Relaxed point defects in CaO (Fm-3m)

Each is one defect in a periodic cell, named by the atoms that it adds and removes. Nearby atoms may have rearranged, and its site needn't be the most stable one. Unless it was free, the lattice is the bulk crystal's, which may come from another functional.

Sc in place of one Ca atom (Ca63O64Sc, charge +1), relaxed in r2SCAN:
128
Lattice="-9.5892 0 9.5892 0 9.5892 9.5892 -9.5892 9.5892 0" pbc="T T T"
Sc -0.001 0.001 0.001
Ca -2.394 2.394 0.001
Ca -4.794 4.794 0
Ca -7.194 7.194 0
O -9.589 9.588 2.206
Ca -2.394 0 2.394
Ca -4.796 2.4 2.4
O -2.392 2.392 2.393
Ca 0 2.394 2.394
Ca -7.189 4.793 2.4
O -4.795 4.794 2.392
Ca -2.4 4.795 2.4
Ca -9.589 7.193 2.395
O -7.196 7.197 2.392
Ca -4.793 7.189 2.4
Ca -7.194 9.589 2.395
Ca -4.794 0 4.794
Ca -7.189 2.4 4.793
O -4.795 2.392 4.794
Ca -2.401 2.4 4.796
Ca -9.589 4.794 4.794
O -7.197 4.794 4.794
Ca -4.794 4.794 4.795
O -2.392 4.794 4.795
Ca 0 4.794 4.794
O -9.589 7.205 4.78
Ca -7.189 7.188 4.795
O -4.795 7.197 4.794
Ca -2.4 7.189 4.793
O -11.972 9.589 4.779
Ca -9.589 9.589 4.803
O -7.205 9.589 4.78
Ca -4.794 9.589 4.794
O -9.59 11.972 4.779
Ca -7.194 0 7.193
O -7.196 2.392 7.196
Ca -4.793 2.4 7.189
O -9.589 4.78 7.205
Ca -7.189 4.795 7.188
O -4.795 4.794 7.197
Ca -2.4 4.793 7.189
O -11.984 7.194 7.194
Ca -9.589 7.189 7.189
O -7.194 7.194 7.194
Ca -4.795 7.189 7.189
O -2.392 7.196 7.196
Ca 0 7.194 7.194
O -14.398 9.589 7.205
Ca -11.99 9.589 7.188
O -9.589 9.589 7.181
Ca -7.189 9.589 7.189
O -4.78 9.589 7.205
Ca -2.394 9.589 7.193
O -11.984 11.984 7.194
Ca -9.589 11.99 7.188
O -7.194 11.984 7.194
O -9.589 14.398 7.205
O -9.588 2.207 9.588
Ca -7.194 2.395 9.589
O -11.973 4.779 9.589
Ca -9.589 4.803 9.589
O -7.205 4.78 9.589
Ca -4.794 4.794 9.589
O -14.398 7.205 9.589
Ca -11.989 7.188 9.589
O -9.589 7.181 9.589
Ca -7.189 7.189 9.589
O -4.78 7.205 9.589
Ca -2.395 7.193 9.589
O -16.971 9.589 9.589
Ca -14.376 9.589 9.589
O -11.998 9.588 9.588
Ca -9.59 9.59 9.59
O -7.181 9.589 9.589
Ca -4.804 9.589 9.589
O -2.207 9.588 9.588
O -14.398 11.973 9.589
Ca -11.989 11.988 9.59
O -9.588 11.998 9.588
Ca -7.188 11.989 9.589
O -4.779 11.972 9.589
O -11.973 14.397 9.589
Ca -9.589 14.376 9.589
O -7.205 14.398 9.589
O -9.589 16.972 9.589
O -9.589 4.779 11.972
O -11.984 7.194 11.984
Ca -9.589 7.187 11.989
O -7.194 7.194 11.984
O -14.398 9.589 11.973
Ca -11.989 9.589 11.988
O -9.588 9.588 11.998
Ca -7.188 9.589 11.989
O -4.779 9.589 11.972
O -16.786 11.982 11.981
Ca -14.383 11.99 11.99
O -11.984 11.984 11.985
Ca -9.589 11.989 11.988
O -7.194 11.984 11.984
Ca -16.778 14.385 11.989
O -14.384 14.384 11.981
Ca -11.99 14.383 11.99
O -9.589 14.398 11.973
Ca -14.385 16.778 11.989
O -11.982 16.786 11.981
O -9.589 7.205 14.398
O -11.973 9.589 14.397
Ca -9.589 9.589 14.378
O -7.205 9.589 14.398
Ca -16.778 11.989 14.385
O -14.384 11.981 14.384
Ca -11.99 11.99 14.383
O -9.589 11.973 14.397
O -16.787 14.383 14.383
Ca -14.384 14.384 14.384
O -11.981 14.384 14.384
Ca -16.778 16.778 14.383
O -14.384 16.787 14.383
Ca -11.99 16.778 14.385
Ca -14.385 11.989 16.778
O -11.982 11.981 16.787
Ca -9.589 11.984 16.782
Ca -16.778 14.382 16.778
O -14.384 14.383 16.787
Ca -11.99 14.385 16.778
O -16.786 16.786 16.786
Ca -14.382 16.778 16.778
O -9.589 9.589 16.971

Sc in place of one Ca atom (Ca26O27Sc, atomic moments summing to 0.6 μB), relaxed in HSE06:
54
Lattice="-7.1919 0 7.1919 0 7.1919 7.1919 -7.1919 7.1919 0" pbc="T T T"
Ca -4.788 2.393 2.397
O -2.391 2.399 2.387
Ca -7.189 4.809 2.398
O -4.796 4.792 2.388
Ca -9.569 7.191 2.378
O -7.188 7.193 2.352
Ca -7.19 9.575 2.397
O -4.795 2.4 4.794
Ca -2.399 2.393 4.783
O -7.189 4.785 4.802
Ca -4.787 4.799 4.785
O -2.39 4.792 4.792
O -9.582 7.191 4.796
Ca -7.189 7.191 4.782
O -4.796 7.193 4.792
O -7.189 9.597 4.801
O -7.189 2.226 7.186
Ca -11.976 4.807 7.187
O -9.572 4.785 7.184
Ca -7.188 4.802 7.186
O -4.803 4.784 7.187
Ca -2.399 4.81 7.184
O -12.025 7.189 7.184
Ca -9.595 7.192 7.188
O -7.19 7.192 7.187
Ca -4.786 7.191 7.183
O -2.356 7.194 7.187
Ca -11.979 9.573 7.186
O -9.574 9.599 7.185
Ca -7.189 9.582 7.185
O -4.805 9.597 7.187
Ca -2.401 9.576 7.185
O -7.189 12.157 7.186
Ca -9.591 4.797 9.586
O -7.189 4.786 9.57
Ca -11.998 7.192 9.566
O -9.581 7.191 9.579
Ca -7.188 7.192 9.594
O -4.795 7.192 9.575
O -11.988 9.591 9.579
Ca -9.591 9.585 9.588
O -7.19 9.599 9.569
Ca -11.98 11.99 9.59
O -9.583 11.984 9.576
Ca -7.189 4.808 11.975
Ca -9.571 7.192 11.997
O -7.19 7.191 12.023
Ca -4.808 7.192 11.993
Ca -11.979 9.586 11.977
O -9.582 9.591 11.984
Ca -7.189 9.575 11.974
O -11.987 11.985 11.985
Ca -9.591 11.99 11.974
Sc -7.191 7.192 14.38

Ti in place of one Ca atom (Ca26O27Ti, charge +2), loosely relaxed in r2SCAN:
54
Lattice="-7.1919 0 7.1919 0 7.1919 7.1919 -7.1919 7.1919 0" pbc="T T T"
Ti -7.19 7.2 0.011
O -7.189 7.192 2.058
Ca -4.789 2.401 2.4
O -2.386 2.387 2.381
O -4.804 4.804 2.382
Ca -2.4 4.791 2.398
O -4.801 2.388 4.803
Ca -2.397 2.402 4.785
O -7.189 4.801 4.796
Ca -4.789 4.793 4.787
O -2.385 4.806 4.801
O -9.577 7.194 4.799
Ca -7.191 7.188 4.818
O -4.804 7.193 4.795
O -7.189 9.575 4.797
O -7.19 2.055 7.185
Ca -4.797 2.392 7.191
O -9.577 4.802 7.188
Ca -7.189 4.82 7.183
O -4.802 4.803 7.187
Ca -2.391 4.797 7.188
O -12.323 7.191 7.181
Ca -9.564 7.191 7.187
O -7.189 7.194 7.192
Ca -4.815 7.19 7.182
O -2.049 7.19 7.185
O -9.579 9.578 7.186
Ca -7.192 9.571 7.185
O -4.802 9.578 7.19
O -7.19 12.327 7.182
Ca -7.19 2.396 9.58
O -7.191 4.804 9.57
Ca -11.986 7.191 9.577
O -9.577 7.192 9.574
Ca -7.189 7.193 9.573
O -4.801 7.192 9.569
Ca -2.392 7.192 9.582
O -11.994 9.579 9.577
Ca -9.59 9.592 9.587
O -7.19 9.581 9.573
Ca -11.983 11.983 9.588
O -9.579 11.996 9.575
Ca -7.191 11.99 9.578
Ca -7.189 4.794 11.981
Ca -9.585 7.193 11.983
Ca -4.796 7.193 11.979
Ca -11.981 9.594 11.981
O -9.576 9.58 11.991
Ca -7.189 9.583 11.982
O -11.994 11.997 11.992
Ca -9.589 11.985 11.979
O -7.19 7.188 12.326
Ca -9.586 9.586 14.378
Ca -11.987 11.988 14.379

Ti in place of one Ca atom (Ca26O27Ti, atomic moments summing to 1.6 μB), loosely relaxed in r2SCAN:
54
Lattice="-7.1919 0 7.1919 0 7.1919 7.1919 -7.1919 7.1919 0" pbc="T T T"
Ca -4.792 2.397 2.396
O -2.395 2.398 2.391
Ca -7.189 4.827 2.371
O -4.792 4.794 2.39
Ca -9.557 7.191 2.377
O -7.191 7.192 2.388
Ca -4.824 7.193 2.376
Ca -7.19 9.557 2.37
O -4.793 2.399 4.793
Ca -2.395 2.395 4.787
O -7.189 4.791 4.802
Ca -4.791 4.797 4.786
O -2.394 4.792 4.792
O -9.59 7.19 4.805
Ca -7.19 7.191 4.787
O -4.79 7.193 4.804
O -7.189 9.591 4.8
Ti -7.191 0.001 7.19
O -7.188 2.262 7.186
Ca -9.57 2.385 7.188
Ca -4.807 2.383 7.188
O -9.586 4.799 7.187
Ca -7.191 4.795 7.188
O -4.797 4.799 7.187
Ca -2.379 4.808 7.186
O -12.126 7.192 7.186
Ca -9.585 7.192 7.187
O -7.19 7.193 7.187
Ca -4.795 7.19 7.186
O -2.256 7.191 7.188
O -9.584 9.584 7.188
Ca -7.19 9.592 7.186
O -4.794 9.583 7.187
Ca -4.81 11.998 7.187
O -7.191 12.124 7.188
Ca -9.587 4.795 9.587
O -7.189 4.792 9.574
Ca -4.791 4.798 9.588
O -9.59 7.191 9.569
Ca -7.191 7.192 9.587
O -4.791 7.193 9.568
O -11.985 9.592 9.582
Ca -9.588 9.586 9.589
O -7.19 9.592 9.572
O -9.586 11.984 9.581
Ca -7.19 4.826 12.005
Ca -9.555 7.19 11.999
O -7.188 7.191 11.988
Ca -4.823 7.192 11.997
Ca -11.983 9.589 11.978
O -9.586 9.589 11.984
Ca -7.19 9.556 12.002
O -11.984 11.985 11.984
Ca -9.587 11.987 11.978

Ti in place of one Ca atom (Ca26O27Ti, charge -2, atomic moments summing to 1.7 μB), relaxed in r2SCAN:
54
Lattice="-7.1919 0 7.1919 0 7.1919 7.1919 -7.1919 7.1919 0" pbc="T T T"
O -2.399 2.399 2.397
O -4.788 4.791 2.396
O -7.191 7.193 2.371
Ca -7.188 2.368 4.819
O -4.788 2.399 4.787
O -7.191 4.801 4.793
Ca -4.795 4.795 4.79
O -2.399 4.791 4.788
O -9.583 7.191 4.793
Ca -7.189 7.192 4.785
O -4.795 7.192 4.794
Ca -9.585 9.587 4.792
O -7.189 9.583 4.793
Ti -7.192 0.001 7.191
O -7.193 2.391 7.188
Ca -4.823 2.368 7.186
O -9.584 4.799 7.187
Ca -7.19 4.795 7.187
O -4.797 4.802 7.188
Ca -2.364 4.825 7.186
O -12.002 7.189 7.187
Ca -9.589 7.192 7.186
O -7.19 7.193 7.187
Ca -4.791 7.192 7.187
O -2.379 7.195 7.187
O -9.582 9.582 7.189
Ca -7.19 9.591 7.187
O -4.795 9.585 7.186
O -7.186 11.995 7.187
Ca -7.19 2.368 9.555
Ca -9.584 4.796 9.582
O -7.189 4.801 9.58
Ca -4.792 4.794 9.585
Ca -12.013 7.191 9.557
O -9.584 7.192 9.58
Ca -7.19 7.192 9.59
O -4.796 7.191 9.58
Ca -2.368 7.191 9.556
O -11.982 9.59 9.584
Ca -9.587 9.588 9.586
O -7.191 9.583 9.58
Ca -4.795 9.587 9.582
O -9.589 11.984 9.585
Ca -7.188 12.016 9.554
Ca -7.191 4.824 12.011
Ca -9.558 7.19 12.009
O -7.189 7.192 12.006
Ca -4.82 7.192 12.01
Ca -11.984 9.588 11.982
O -9.589 9.59 11.98
O -11.983 11.984 11.979
Ca -9.587 11.986 11.983
Ca -9.557 9.559 14.38
Ca -12.015 12.017 14.379

Ti in place of one Ca atom (Ca26O27Ti, charge -4), loosely relaxed in r2SCAN:
54
Lattice="-7.1919 0 7.1919 0 7.1919 7.1919 -7.1919 7.1919 0" pbc="T T T"
O -7.19 7.191 2.343
O -2.408 2.411 2.407
O -4.783 4.786 2.407
Ca -4.828 0.005 4.829
Ca -7.187 2.355 4.833
O -4.783 2.409 4.789
Ca -9.585 4.799 4.793
O -7.197 4.803 4.791
Ca -4.8 4.801 4.798
O -2.407 4.787 4.787
Ca -0.003 4.833 4.832
O -9.577 7.188 4.792
Ca -7.187 7.189 4.767
O -4.798 7.198 4.793
Ca -9.581 9.586 4.798
O -7.184 9.577 4.792
Ca -4.795 9.588 4.794
Ca -9.534 2.348 7.192
O -7.197 2.41 7.186
Ca -4.838 2.352 7.189
O -9.584 4.801 7.187
Ca -7.186 4.784 7.186
O -4.804 4.807 7.19
O -11.987 7.182 7.186
Ca -9.595 7.194 7.186
O -7.189 7.188 7.183
Ca -4.782 7.186 7.187
O -2.389 7.199 7.185
O -9.575 9.573 7.191
Ca -7.192 9.592 7.187
O -4.794 9.58 7.188
Ca -9.54 12.029 7.188
O -7.18 11.965 7.185
Ca -4.842 12.033 7.191
Ca -7.191 2.356 9.537
Ca -12.022 7.195 9.544
Ca -2.357 7.195 9.542
Ca -7.192 12.025 9.537
Ca -9.582 4.802 9.581
O -7.194 4.804 9.58
Ca -4.797 4.798 9.583
O -9.58 7.192 9.579
Ca -7.19 7.191 9.6
O -4.8 7.196 9.581
O -11.979 9.598 9.589
Ca -9.587 9.591 9.584
O -7.188 9.578 9.581
Ca -4.8 9.586 9.583
O -9.596 11.983 9.587
Ca -9.546 7.191 12.019
O -7.188 7.19 12.023
O -9.596 9.599 11.975
O -11.977 11.98 11.974
Ti -7.188 7.188 14.375

Ti in place of one Ca atom (Ca26O27Ti, charge -1, atomic moments summing to 2.2 μB), loosely relaxed in r2SCAN:
54
Lattice="-7.1919 0 7.1919 0 7.1919 7.1919 -7.1919 7.1919 0" pbc="T T T"
Ca -2.365 0.002 2.363
O -2.397 2.402 2.393
O -4.792 4.789 2.396
O -7.189 7.191 2.37
Ca -7.189 2.368 4.823
O -4.79 2.397 4.789
Ca -2.394 2.397 4.787
Ca -9.587 4.797 4.793
O -7.191 4.8 4.79
Ca -4.794 4.793 4.79
O -2.398 4.793 4.79
O -9.583 7.192 4.793
Ca -7.19 7.194 4.784
O -4.796 7.19 4.792
O -7.188 9.587 4.793
O -7.195 2.393 7.188
Ca -4.828 2.369 7.188
Ca -12.014 4.832 7.187
O -9.581 4.795 7.189
Ca -7.185 4.792 7.185
O -4.793 4.803 7.188
O -12 7.193 7.186
Ca -9.591 7.19 7.188
O -7.19 7.19 7.186
Ca -4.79 7.195 7.187
O -2.381 7.191 7.188
Ti 0 7.191 7.19
O -9.586 9.582 7.185
Ca -7.194 9.588 7.189
O -4.797 9.59 7.187
Ca -9.551 12.015 7.188
O -7.184 11.988 7.186
Ca -7.188 2.365 9.553
Ca -9.589 4.797 9.586
O -7.193 4.799 9.58
Ca -4.796 4.793 9.585
Ca -12.013 7.19 9.553
O -9.583 7.192 9.582
Ca -7.189 7.192 9.589
O -4.795 7.19 9.581
O -11.98 9.59 9.586
Ca -9.585 9.589 9.582
O -7.188 9.585 9.583
Ca -4.792 9.585 9.584
O -9.592 11.985 9.587
Ca -7.192 12.017 9.551
Ca -7.19 4.827 12.012
Ca -9.558 7.193 12.012
O -7.19 7.193 12.005
Ca -4.822 7.189 12.011
Ca -11.984 9.585 11.982
O -9.589 9.594 11.977
O -11.982 11.98 11.979
Ca -9.556 9.553 14.377

Ti in place of one Ca atom (Ca26O27Ti, charge +1, atomic moments summing to 0.9 μB), relaxed in r2SCAN:
54
Lattice="-7.1919 0 7.1919 0 7.1919 7.1919 -7.1919 7.1919 0" pbc="T T T"
O -7.191 7.192 2.251
Ca -4.787 2.399 2.398
O -2.386 2.395 2.384
Ca -7.19 4.81 2.392
O -4.8 4.796 2.384
Ca -2.399 4.793 2.4
Ca -7.189 9.574 2.393
Ca -4.806 0 4.804
O -4.801 2.395 4.799
Ca -2.401 2.4 4.786
O -7.19 4.793 4.803
Ca -4.788 4.792 4.786
O -2.387 4.796 4.8
O -9.577 7.193 4.797
Ca -7.188 7.191 4.782
O -4.8 7.192 4.799
O -7.19 9.589 4.803
Ti -7.19 0.001 7.188
O -7.188 2.048 7.186
Ca -11.982 4.81 7.187
O -9.572 4.792 7.19
Ca -7.189 4.839 7.185
O -4.808 4.793 7.188
Ca -2.396 4.811 7.189
O -12.124 7.192 7.187
Ca -9.595 7.192 7.185
O -7.189 7.193 7.189
Ca -4.784 7.191 7.187
O -2.253 7.191 7.186
Ca -7.19 9.546 7.186
Ca -11.983 9.572 7.188
O -9.572 9.59 7.188
O -4.807 9.59 7.188
Ca -2.398 9.573 7.187
O -7.191 12.336 7.186
O -7.19 4.793 9.568
Ca -11.999 7.192 9.57
O -9.579 7.192 9.573
Ca -7.192 7.192 9.596
O -4.803 7.192 9.575
Ca -2.383 7.192 9.568
O -11.992 9.587 9.577
Ca -9.591 9.592 9.589
O -7.19 9.59 9.568
Ca -11.98 11.984 9.589
O -9.579 11.988 9.578
Ca -7.19 4.81 11.979
Ca -9.571 7.192 11.995
Ca -11.98 9.591 11.978
O -9.579 9.588 11.99
Ca -7.19 9.573 11.979
O -11.993 11.988 11.99
Ca -9.592 11.985 11.98
O -7.189 7.192 12.122

Ti in place of one Ca atom (Ca26O27Ti, charge +2), relaxed in HSE06:
54
Lattice="-7.1919 0 7.1919 0 7.1919 7.1919 -7.1919 7.1919 0" pbc="T T T"
O -7.19 7.192 2.04
Ca -4.785 2.405 2.401
O -2.382 2.384 2.379
O -4.806 4.807 2.38
Ca -2.403 4.787 2.401
O -4.805 2.385 4.804
Ca -2.402 2.405 4.782
O -7.189 4.804 4.799
Ca -4.785 4.787 4.783
O -2.382 4.808 4.803
O -9.577 7.192 4.799
Ca -7.191 7.191 4.83
O -4.804 7.192 4.798
O -7.19 9.577 4.798
Ti -7.191 0.004 7.192
O -7.189 2.042 7.187
Ca -4.796 2.392 7.188
O -9.577 4.803 7.188
Ca -7.189 4.834 7.186
O -4.803 4.805 7.188
Ca -2.389 4.798 7.188
O -12.335 7.193 7.186
Ca -9.55 7.192 7.187
O -7.19 7.193 7.19
Ca -4.831 7.191 7.185
O -2.04 7.19 7.187
O -9.577 9.578 7.187
Ca -7.19 9.555 7.186
O -4.802 9.578 7.188
O -7.191 12.336 7.187
Ca -7.19 2.395 9.581
O -7.19 4.805 9.573
Ca -11.986 7.191 9.578
O -9.576 7.192 9.574
Ca -7.189 7.192 9.554
O -4.802 7.192 9.572
Ca -2.393 7.192 9.581
O -11.998 9.576 9.572
Ca -9.594 9.596 9.591
O -7.19 9.579 9.573
Ca -11.977 11.979 9.592
O -9.574 12 9.572
Ca -7.189 11.989 9.578
Ca -7.189 4.799 11.987
Ca -9.583 7.193 11.985
Ca -4.799 7.191 11.985
Ca -11.977 9.597 11.976
O -9.574 9.577 11.995
Ca -7.19 9.583 11.984
O -11.997 11.999 11.995
Ca -9.594 11.979 11.975
O -7.19 7.191 12.33
Ca -9.585 9.586 14.378
Ca -11.989 11.991 14.379

Ti in place of one Ca atom (Ca26O27Ti, charge +1, atomic moments summing to 0.9 μB), loosely relaxed in HSE06:
54
Lattice="-7.1919 0 7.1919 0 7.1919 7.1919 -7.1919 7.1919 0" pbc="T T T"
O -7.187 7.192 2.243
Ca -4.789 2.398 2.395
O -2.387 2.396 2.383
Ca -7.19 4.815 2.404
O -4.802 4.796 2.384
Ca -2.401 4.793 2.392
Ca -9.571 7.192 2.384
Ca -7.192 9.57 2.402
O -4.8 2.395 4.797
Ca -2.398 2.397 4.784
O -7.189 4.791 4.812
Ca -4.787 4.793 4.785
O -2.385 4.795 4.795
O -9.582 7.19 4.801
Ca -7.192 7.194 4.785
O -4.802 7.191 4.798
Ca -2.385 7.192 4.807
O -7.188 9.595 4.811
O -7.187 2.045 7.188
Ca -11.977 4.815 7.188
O -9.57 4.789 7.182
Ca -7.19 4.85 7.192
O -4.812 4.791 7.186
Ca -2.403 4.814 7.183
O -12.13 7.193 7.187
Ca -9.588 7.193 7.192
O -7.19 7.19 7.183
Ca -4.794 7.193 7.188
O -2.25 7.191 7.19
Ca -7.189 9.53 7.19
Ca -11.976 9.571 7.186
O -9.568 9.595 7.186
O -4.81 9.596 7.185
Ca -2.403 9.57 7.187
O -7.192 12.333 7.189
O -7.191 4.79 9.57
Ca -11.995 7.192 9.572
O -9.577 7.191 9.581
Ca -7.186 7.193 9.581
O -4.796 7.192 9.577
O -11.995 9.588 9.574
Ca -9.593 9.59 9.588
O -7.191 9.595 9.569
Ca -11.981 11.985 9.589
O -9.579 11.988 9.571
Ca -7.188 4.814 11.977
Ca -4.808 7.191 11.995
Ca -11.978 9.59 11.975
O -9.577 9.587 11.991
Ca -7.188 9.572 11.976
O -11.992 11.988 11.991
Ca -9.59 11.984 11.972
O -7.192 7.192 12.124
Ti -7.191 7.19 14.378

Ti in place of one Ca atom (Ca26O27Ti, atomic moments summing to 1.7 μB), loosely relaxed in HSE06:
54
Lattice="-7.1919 0 7.1919 0 7.1919 7.1919 -7.1919 7.1919 0" pbc="T T T"
O -2.395 2.397 2.385
Ca -7.191 4.824 2.383
O -4.793 4.794 2.387
Ca -9.555 7.194 2.378
O -7.19 7.192 2.399
Ca -4.824 7.19 2.379
Ca -7.189 9.56 2.386
O -4.791 2.394 4.794
Ca -2.394 2.4 4.782
O -7.191 4.792 4.808
Ca -4.796 4.791 4.785
O -2.396 4.798 4.798
O -9.593 7.193 4.805
Ca -7.189 7.193 4.791
O -4.786 7.189 4.805
O -7.191 9.594 4.812
O -7.192 2.279 7.19
Ca -4.804 2.389 7.185
Ca -11.989 4.808 7.187
O -9.579 4.797 7.188
Ca -7.187 4.798 7.185
O -4.796 4.802 7.187
Ca -2.385 4.805 7.189
O -12.104 7.194 7.188
Ca -9.582 7.191 7.187
O -7.19 7.189 7.186
Ca -4.797 7.195 7.188
O -2.274 7.19 7.188
O -9.582 9.584 7.186
Ca -7.19 9.578 7.19
O -4.799 9.588 7.186
O -7.189 12.099 7.186
Ca -9.587 4.795 9.591
O -7.191 4.791 9.563
O -9.592 7.194 9.57
Ca -7.188 7.192 9.581
O -4.786 7.189 9.571
O -11.983 9.585 9.577
Ca -9.585 9.592 9.589
O -7.19 9.592 9.567
Ca -4.794 9.587 9.589
Ca -11.988 11.983 9.59
O -9.589 11.99 9.58
Ca -7.189 4.826 11.988
Ca -9.555 7.194 11.996
O -7.19 7.193 11.972
Ca -4.825 7.19 11.998
Ca -11.987 9.587 11.975
O -9.587 9.589 11.986
Ca -7.189 9.561 11.993
O -11.984 11.986 11.987
Ca -9.586 11.987 11.978
Ti -7.189 7.19 14.377
Ca -9.581 9.577 14.378

Ti in place of one Ca atom (Ca26O27Ti, charge -1, atomic moments summing to 2.2 μB), relaxed in HSE06:
54
Lattice="-7.1919 0 7.1919 0 7.1919 7.1919 -7.1919 7.1919 0" pbc="T T T"
Ca -2.362 0.001 2.361
O -2.396 2.401 2.393
O -4.793 4.79 2.396
O -7.189 7.191 2.422
Ca -7.189 2.365 4.824
O -4.789 2.397 4.789
Ca -2.393 2.396 4.789
Ca -9.586 4.798 4.793
O -7.19 4.8 4.792
Ca -4.795 4.793 4.791
O -2.398 4.793 4.79
O -9.583 7.192 4.795
Ca -7.19 7.194 4.786
O -4.797 7.189 4.793
O -7.189 9.586 4.796
Ca -4.794 9.584 4.792
O -7.194 2.43 7.189
Ca -4.827 2.37 7.188
Ca -12.014 4.833 7.187
O -9.579 4.795 7.188
Ca -7.185 4.791 7.185
O -4.794 4.804 7.187
O -11.955 7.195 7.187
Ca -9.591 7.189 7.188
O -7.19 7.19 7.187
Ca -4.79 7.196 7.186
O -2.425 7.189 7.188
O -9.585 9.581 7.185
Ca -7.194 9.59 7.189
O -4.799 9.59 7.188
Ca -9.552 12.014 7.189
O -7.186 11.952 7.186
Ca -9.588 4.798 9.584
O -7.193 4.799 9.579
Ca -4.797 4.795 9.583
Ca -12.016 7.191 9.552
O -9.582 7.193 9.58
Ca -7.188 7.192 9.588
O -4.796 7.191 9.579
Ca -14.379 9.555 9.554
O -11.98 9.591 9.587
Ca -9.583 9.588 9.581
O -7.188 9.585 9.582
Ca -4.792 9.586 9.583
O -9.592 11.985 9.587
Ca -7.193 12.019 9.551
Ca -7.19 4.829 12.012
Ca -9.555 7.193 12.014
O -7.191 7.193 11.952
Ca -4.826 7.19 12.013
O -9.589 9.593 11.976
O -11.982 11.982 11.979
Ti -7.19 7.191 14.378
Ca -9.557 9.551 14.377

Ti in place of one Ca atom (Ca26O27Ti, charge -2, atomic moments summing to 1.8 μB), relaxed in HSE06:
54
Lattice="-7.1919 0 7.1919 0 7.1919 7.1919 -7.1919 7.1919 0" pbc="T T T"
Ca -2.366 0 2.365
Ca -4.792 2.398 2.393
O -2.396 2.399 2.393
O -4.793 4.793 2.394
O -7.189 7.191 2.413
O -4.793 2.398 4.791
Ca -2.396 2.397 4.789
Ca -9.585 4.796 4.792
O -7.189 4.801 4.796
Ca -4.792 4.796 4.79
O -2.395 4.794 4.79
O -9.582 7.192 4.797
Ca -7.191 7.192 4.781
O -4.799 7.192 4.795
O -7.191 9.582 4.796
Ca -4.795 9.588 4.793
O -7.19 2.43 7.187
Ca -12.014 4.826 7.187
O -9.581 4.802 7.188
Ca -7.188 4.788 7.187
O -4.799 4.802 7.186
Ca -2.367 4.824 7.189
O -11.962 7.191 7.186
Ca -9.594 7.194 7.188
O -7.189 7.191 7.186
Ca -4.785 7.19 7.186
O -2.417 7.192 7.187
Ca -12.012 9.559 7.19
O -9.58 9.581 7.185
Ca -7.191 9.594 7.187
O -4.798 9.581 7.188
O -7.189 11.953 7.187
Ca -7.19 2.366 9.555
Ca -9.589 4.794 9.584
O -7.192 4.801 9.578
Ca -4.796 4.797 9.583
Ca -12.011 7.193 9.555
O -9.58 7.19 9.579
Ca -7.189 7.191 9.592
O -4.798 7.194 9.577
O -11.982 9.592 9.587
Ca -9.585 9.587 9.582
O -7.188 9.582 9.578
O -9.59 11.984 9.586
Ca -7.191 12.017 9.555
Ca -7.188 4.826 12.011
Ca -9.559 7.193 12.01
O -7.19 7.192 11.96
Ca -4.821 7.191 12.009
O -9.591 9.592 11.978
Ca -7.193 9.558 12.01
O -11.981 11.984 11.979
Ti -7.189 7.191 14.379
Ca -9.556 9.557 14.378

Ti in place of one Ca atom (Ca26O27Ti, charge -4), relaxed in HSE06:
54
Lattice="-7.1919 0 7.1919 0 7.1919 7.1919 -7.1919 7.1919 0" pbc="T T T"
O -2.411 2.411 2.414
O -4.779 4.783 2.414
O -7.191 7.191 2.371
Ca -4.836 0.004 4.84
Ca -7.187 2.345 4.85
O -4.779 2.411 4.782
O -7.197 4.81 4.792
Ca -4.802 4.8 4.799
O -2.411 4.783 4.782
Ca -0.003 4.845 4.85
O -9.576 7.187 4.792
Ca -7.188 7.191 4.761
O -4.799 7.198 4.794
Ca -9.58 9.585 4.799
O -7.184 9.572 4.792
Ca -9.518 2.334 7.193
Ca -4.857 2.337 7.187
O -7.196 2.484 7.186
O -9.581 4.808 7.185
Ca -7.187 4.793 7.186
O -4.805 4.814 7.19
O -11.948 7.185 7.187
Ca -9.599 7.193 7.185
O -7.19 7.191 7.185
Ca -4.781 7.189 7.187
O -2.431 7.197 7.185
O -9.573 9.568 7.191
Ca -7.19 9.588 7.186
O -4.796 9.574 7.185
O -7.182 11.897 7.186
Ca -9.522 12.044 7.187
Ca -4.859 12.048 7.192
Ca -7.193 2.345 9.522
Ca -12.031 7.192 9.534
Ca -2.35 7.195 9.532
Ca -7.188 12.037 9.522
Ca -9.581 4.799 9.578
O -7.19 4.81 9.58
Ca -4.794 4.794 9.583
O -9.579 7.193 9.578
Ca -7.19 7.191 9.609
O -4.802 7.193 9.58
O -11.977 9.599 9.591
Ca -9.587 9.592 9.585
O -7.19 9.572 9.58
Ca -4.8 9.587 9.579
O -9.596 11.98 9.59
Ca -9.539 7.19 12.029
O -7.188 7.191 11.998
Ca -11.985 9.592 11.984
O -9.596 9.598 11.97
O -11.977 11.979 11.969
Ca -9.589 11.985 11.984
Ti -7.189 7.19 14.376

V in place of one Ca atom (Ca26O27V, charge +3), relaxed in r2SCAN:
54
Lattice="-7.1919 0 7.1919 0 7.1919 7.1919 -7.1919 7.1919 0" pbc="T T T"
O -7.188 7.19 1.943
Ca -2.4 0.002 2.4
Ca -4.79 2.401 2.401
O -2.378 2.379 2.375
O -4.811 4.812 2.373
Ca -2.4 4.791 2.397
O -4.81 2.378 4.81
Ca -2.399 2.403 4.788
O -7.187 4.805 4.802
Ca -4.786 4.788 4.785
O -2.375 4.813 4.807
O -9.578 7.193 4.801
Ca -7.192 7.193 4.83
O -4.804 7.19 4.799
O -7.189 9.579 4.797
V -7.192 0.003 7.191
O -7.187 1.952 7.184
Ca -4.786 2.404 7.188
O -9.579 4.801 7.185
Ca -7.191 4.837 7.19
O -4.805 4.807 7.187
Ca -2.401 4.788 7.184
O -12.428 7.194 7.185
Ca -9.545 7.191 7.188
O -7.189 7.192 7.187
Ca -4.835 7.194 7.186
O -1.95 7.188 7.187
Ca -7.19 9.549 7.184
O -9.576 9.577 7.19
O -4.8 9.582 7.189
O -7.192 12.429 7.188
Ca -7.189 7.191 9.549
Ca -7.192 2.403 9.589
O -7.189 4.802 9.576
Ca -11.976 7.19 9.589
O -9.577 7.193 9.575
O -4.8 7.19 9.572
O -12.005 9.569 9.566
Ca -9.593 9.595 9.593
O -7.192 9.579 9.571
Ca -11.98 11.98 9.59
O -9.569 12.007 9.563
Ca -7.189 11.979 9.593
Ca -7.188 4.793 11.979
Ca -9.592 7.194 11.977
Ca -4.791 7.191 11.976
Ca -11.979 9.592 11.978
O -9.568 9.572 12.004
Ca -7.189 9.592 11.973
O -12 12.003 12.001
Ca -9.589 11.983 11.974
O -7.19 7.192 12.413
Ca -9.592 9.593 14.381
Ca -11.981 11.984 14.379
